Relaxed structures from a DFT study of AlClI2 adsorbed on Al/Ir-terminated IrAl(110)

They can include metastable forms and reference structures, such as a clean host or a free molecule. Learned potentials proposed many of the starting structures, and made any amorphous part.

A slab (Al33ClI2Ir32), relaxed in rev-vdW-DF2 with the first 32 atoms held:
68
Lattice="10.4141 0 0 -3.4714 9.8185 0 0 0 22.5" pbc="T T F"
Ir 0.868 1.227 6
Al 3.471 1.227 6
Ir 6.075 1.227 6
Al 8.678 1.227 6
Al 0 3.682 6
Ir 2.603 3.682 6
Al 5.207 3.682 6
Ir 7.81 3.682 6
Ir -0.868 6.136 6
Al 1.736 6.136 6
Ir 4.339 6.136 6
Al 6.943 6.136 6
Al -1.736 8.591 6
Ir 0.868 8.591 6
Al 3.471 8.591 6
Ir 6.075 8.591 6
Al 0 0 8.126
Ir 2.603 0 8.126
Al 5.207 0 8.126
Ir 7.81 0 8.126
Ir -0.868 2.455 8.126
Al 1.736 2.455 8.126
Ir 4.339 2.455 8.126
Al 6.943 2.455 8.126
Al -1.736 4.909 8.126
Ir 0.868 4.909 8.126
Al 3.471 4.909 8.126
Ir 6.075 4.909 8.126
Ir -2.603 7.364 8.126
Al 0 7.364 8.126
Ir 2.603 7.364 8.126
Al 5.207 7.364 8.126
Ir 0.866 1.223 10.21
Ir 6.048 1.249 10.222
Ir 2.632 3.675 10.21
Ir 7.842 3.66 10.218
Ir -0.871 6.137 10.201
Ir 4.343 6.136 10.191
Ir 0.831 8.611 10.207
Ir 6.066 8.588 10.194
Al 3.476 1.235 10.292
Al 8.673 1.218 10.287
Al 0.009 3.691 10.283
Al 5.224 3.696 10.297
Al 6.946 6.133 10.263
Al 1.739 6.157 10.257
Al -1.754 8.57 10.274
Al 3.453 8.586 10.266
Ir 2.576 0.005 12.345
Ir 9.514 2.487 12.348
Ir 0.902 4.963 12.259
Ir 6.099 4.952 12.279
Ir 7.784 7.34 12.285
Ir 2.594 7.365 12.283
Ir 4.304 9.788 12.27
Al 1.721 2.486 12.363
Ir 4.348 2.465 12.383
Al 6.915 9.783 12.423
Al 6.943 2.467 12.464
Al -1.72 4.941 12.517
Al 3.498 4.962 12.496
Al 1.712 9.77 12.502
Al -0.006 7.393 12.554
Al 5.181 7.359 12.571
Al 2.305 0.468 14.685
I -0.11 2.093 14.97
I 4.155 2.434 15.152
Cl -1.298 9.161 16.477

A slab (Al33ClI2Ir32), relaxed in rev-vdW-DF2 with the first 32 atoms held:
68
Lattice="10.4141 0 0 -3.4714 9.8185 0 0 0 22.5" pbc="T T F"
Ir 0.868 1.227 6
Al 3.471 1.227 6
Ir 6.075 1.227 6
Al 8.678 1.227 6
Al 0 3.682 6
Ir 2.603 3.682 6
Al 5.207 3.682 6
Ir 7.81 3.682 6
Ir -0.868 6.136 6
Al 1.736 6.136 6
Ir 4.339 6.136 6
Al 6.943 6.136 6
Al -1.736 8.591 6
Ir 0.868 8.591 6
Al 3.471 8.591 6
Ir 6.075 8.591 6
Al 0 0 8.126
Ir 2.603 0 8.126
Al 5.207 0 8.126
Ir 7.81 0 8.126
Ir -0.868 2.455 8.126
Al 1.736 2.455 8.126
Ir 4.339 2.455 8.126
Al 6.943 2.455 8.126
Al -1.736 4.909 8.126
Ir 0.868 4.909 8.126
Al 3.471 4.909 8.126
Ir 6.075 4.909 8.126
Ir -2.603 7.364 8.126
Al 0 7.364 8.126
Ir 2.603 7.364 8.126
Al 5.207 7.364 8.126
Ir 0.878 1.22 10.197
Ir 6.052 1.244 10.216
Ir 2.632 3.67 10.218
Ir 7.799 3.691 10.192
Ir 4.343 6.134 10.201
Ir -0.891 6.153 10.216
Ir 0.842 8.609 10.199
Ir 6.096 8.568 10.218
Al 3.478 1.245 10.282
Al 8.676 1.225 10.264
Al 0.001 3.685 10.263
Al 5.208 3.687 10.291
Al 1.736 6.141 10.267
Al 6.937 6.133 10.29
Al -1.75 8.581 10.281
Al 3.468 8.59 10.267
Ir 2.582 0.016 12.321
Ir 7.783 0.015 12.264
Ir 9.526 2.469 12.267
Ir 0.845 4.93 12.264
Ir 6.066 4.916 12.29
Ir 2.594 7.371 12.277
Ir 4.295 2.48 12.379
Ir 7.772 7.399 12.375
Al 10.37 0.049 12.479
Al 1.675 2.48 12.472
Al 6.947 2.455 12.469
Al 3.44 4.939 12.514
Al 8.678 4.905 12.47
Al 0.027 7.385 12.488
Al 5.169 7.384 12.514
Al 1.725 9.788 12.485
Al 2.385 0.18 14.693
I 4.586 1.985 15.104
I -2.029 7.258 15.083
Cl 1.143 1.014 16.208

A slab (Al33ClI2Ir32), relaxed in rev-vdW-DF2 with the first 32 atoms held:
68
Lattice="10.4141 0 0 -3.4714 9.8185 0 0 0 22.5" pbc="T T F"
Ir 0.868 1.227 6
Al 3.471 1.227 6
Ir 6.075 1.227 6
Al 8.678 1.227 6
Al 0 3.682 6
Ir 2.603 3.682 6
Al 5.207 3.682 6
Ir 7.81 3.682 6
Ir -0.868 6.136 6
Al 1.736 6.136 6
Ir 4.339 6.136 6
Al 6.943 6.136 6
Al -1.736 8.591 6
Ir 0.868 8.591 6
Al 3.471 8.591 6
Ir 6.075 8.591 6
Al 0 0 8.126
Ir 2.603 0 8.126
Al 5.207 0 8.126
Ir 7.81 0 8.126
Ir -0.868 2.455 8.126
Al 1.736 2.455 8.126
Ir 4.339 2.455 8.126
Al 6.943 2.455 8.126
Al -1.736 4.909 8.126
Ir 0.868 4.909 8.126
Al 3.471 4.909 8.126
Ir 6.075 4.909 8.126
Ir -2.603 7.364 8.126
Al 0 7.364 8.126
Ir 2.603 7.364 8.126
Al 5.207 7.364 8.126
Ir 0.84 1.249 10.222
Ir 6.072 1.223 10.21
Ir 2.635 3.66 10.218
Ir 7.838 3.675 10.211
Ir -0.865 6.136 10.191
Ir 4.336 6.137 10.2
Ir 0.858 8.588 10.194
Ir 6.038 8.611 10.207
Al 3.465 1.218 10.288
Al 8.682 1.235 10.292
Al 0.016 3.696 10.297
Al 5.215 3.691 10.283
Al 1.738 6.133 10.263
Al 6.946 6.158 10.258
Al -1.754 8.587 10.266
Al 3.453 8.569 10.273
Ir 7.782 0.003 12.343
Ir 4.306 2.489 12.347
Ir 0.89 4.952 12.279
Ir 6.107 4.963 12.259
Ir 2.576 7.341 12.285
Ir 7.8 7.367 12.283
Ir -0.906 9.788 12.27
Ir -0.863 2.465 12.384
Al 6.927 2.486 12.364
Al 1.706 9.784 12.421
Al 1.734 2.466 12.464
Al 3.485 4.941 12.517
Al -1.711 4.962 12.497
Al 6.917 9.77 12.502
Al -0.027 7.359 12.572
Al 5.2 7.393 12.554
Al 7.513 0.459 14.684
I 5.11 2.107 14.967
I 9.368 2.419 15.154
Cl 3.894 9.139 16.466
